Relaxed point defects in OsNb3 (Fm-3m)

Each is one defect in a periodic cell, named by the atoms that it adds and removes. Nearby atoms may have rearranged, and its site needn't be the most stable one. Unless it was free, the lattice is the bulk crystal's, which may come from another functional.

One interstitial O atom (Nb12OOs4), relaxed in r2SCAN with the lattice free:
17
Lattice="0 0 -6.4308 6.4308 0 -6.4308 0 -6.6771 -6.4308" pbc="T T T"
Nb 4.823 -5.008 -14.422
Nb 3.219 -6.646 -12.817
Os 3.219 -3.349 -12.817
Nb 4.784 -1.682 -11.252
Nb 1.614 -5.008 -11.213
Nb 4.823 -5.008 -11.213
O 0.003 -5.007 -9.602
Nb 3.219 -3.342 -9.602
Os 3.219 -0.027 -9.602
Nb 1.614 -5.008 -7.991
Nb 1.653 -1.682 -7.952
Nb 4.784 -1.682 -7.952
Nb 0.003 -3.342 -6.386
Os 0.003 -0.027 -6.386
Nb 1.653 -1.682 -4.821
Os 0.003 -3.018 -3.171
Nb 0.003 -0.29 -3.171
